Relaxed crystal structures

BaLaFe2O6 (Fm-3m), relaxed in r2SCAN:
{"group": "Fm-3m", "cell": {"a": 7.841}, "sites": [["Ba", "4a", 0, 0, 0], ["La", "4b", 0.5, 0.5, 0.5], ["Fe", "8c", 0.25, 0.25, 0.25], ["O", "24d", 0, 0.25, 0.25]]}

LaFeO3 (R-3c), relaxed in r2SCAN:
{"group": "R-3c", "cell": {"a": 5.584, "c": 13.425}, "sites": [["La", "6a", 0, 0, 0.25], ["Fe", "6b", 0, 0, 0], ["O", "18e", 0.5687, 0, 0.25]]}

La2CoO4 (I4/mmm), relaxed in r2SCAN:
{"group": "I4/mmm", "cell": {"a": 3.866, "c": 12.73}, "sites": [["La", "4e", 0, 0, 0.3623], ["Co", "2a", 0, 0, 0], ["O", "4c", 0, 0.5, 0], ["O", "4e", 0, 0, 0.1804]]}

La2NiO4 (I4/mmm), relaxed in r2SCAN:
{"group": "I4/mmm", "cell": {"a": 3.874, "c": 12.506}, "sites": [["La", "4e", 0, 0, 0.3639], ["Ni", "2a", 0, 0, 0], ["O", "4c", 0, 0.5, 0], ["O", "4e", 0, 0, 0.1769]]}

LaCoO(BO3) (Pm), relaxed in r2SCAN:
{"group": "Pm", "cell": {"a": 4.848, "b": 3.767, "c": 5.172, "beta": 116.55}, "sites": [["La", "1a", 0, 0, 0], ["Co", "1b", 0.3581, 0.5, 0.6958], ["B", "1b", 0.6651, 0.5, 0.3529], ["O", "1a", 0.3724, 0, 0.7251], ["O", "1b", 0.3544, 0.5, 0.2723], ["O", "1b", 0.7651, 0.5, 0.1461], ["O", "1b", 0.8704, 0.5, 0.6436]]}

LaCrTeO6 (P312), relaxed in r2SCAN:
{"group": "P312", "cell": {"a": 5.169, "c": 5.211}, "sites": [["La", "1a", 0, 0, 0], ["Cr", "1d", "1/3", "2/3", 0.5], ["Te", "1f", "2/3", "1/3", 0.5], ["O", "6l", 0.3754, 0.0081, 0.2925]]}

LaMn2O6 (P-31m), relaxed in r2SCAN:
{"group": "P-31m", "cell": {"a": 4.926, "c": 5.18}, "sites": [["La", "1a", 0, 0, 0], ["Mn", "2d", "1/3", "2/3", 0.5], ["O", "6k", 0.3813, 0, 0.297]]}

LaMnRuO6 (P312), relaxed in r2SCAN:
{"group": "P312", "cell": {"a": 5.072, "c": 5.176}, "sites": [["La", "1a", 0, 0, 0], ["Ru", "1d", "1/3", "2/3", 0.5], ["Mn", "1f", "2/3", "1/3", 0.5], ["O", "6l", 0.3783, 0.0081, 0.2952]]}

LaMnFeO6 (P312), relaxed in r2SCAN:
{"group": "P312", "cell": {"a": 4.926, "c": 5.166}, "sites": [["La", "1a", 0, 0, 0], ["Mn", "1d", "1/3", "2/3", 0.5], ["Fe", "1f", "2/3", "1/3", 0.5], ["O", "6l", 0.3837, 0.0056, 0.2989]]}

LaMnFeO6 (P312), relaxed in r2SCAN+U:
{"group": "P312", "cell": {"a": 4.943, "c": 5.178}, "sites": [["La", "1a", 0, 0, 0], ["Mn", "1d", "1/3", "2/3", 0.5], ["Fe", "1f", "2/3", "1/3", 0.5], ["O", "6l", 0.3823, 0.0051, 0.298]]}

LaFeCrO6 (P312), relaxed in r2SCAN:
{"group": "P312", "cell": {"a": 4.954, "c": 5.137}, "sites": [["La", "1a", 0, 0, 0], ["Cr", "1d", "1/3", "2/3", 0.5], ["Fe", "1f", "2/3", "1/3", 0.5], ["O", "6l", 0.3883, 0.0064, 0.2968]]}

LaCoMnO6 (P312), relaxed in r2SCAN:
{"group": "P312", "cell": {"a": 4.904, "c": 5.158}, "sites": [["La", "1a", 0, 0, 0], ["Mn", "1d", "1/3", "2/3", 0.5], ["Co", "1f", "2/3", "1/3", 0.5], ["O", "6l", 0.3868, 0.0038, 0.2977]]}

LaCoFeO6 (P312), relaxed in r2SCAN:
{"group": "P312", "cell": {"a": 4.884, "c": 5.177}, "sites": [["La", "1a", 0, 0, 0], ["Fe", "1d", "1/3", "2/3", 0.5], ["Co", "1f", "2/3", "1/3", 0.5], ["O", "6l", 0.3811, -0.0022, 0.2997]]}

LaFe2O6 (P-31m), relaxed in r2SCAN:
{"group": "P-31m", "cell": {"a": 4.904, "c": 5.17}, "sites": [["La", "1a", 0, 0, 0], ["Fe", "2d", "1/3", "2/3", 0.5], ["O", "6k", 0.3811, 0, 0.3003]]}

LaCoMnO6 (P312), relaxed in r2SCAN+U:
{"group": "P312", "cell": {"a": 4.919, "c": 5.168}, "sites": [["La", "1a", 0, 0, 0], ["Mn", "1d", "1/3", "2/3", 0.5], ["Co", "1f", "2/3", "1/3", 0.5], ["O", "6l", 0.3858, 0.0052, 0.2974]]}
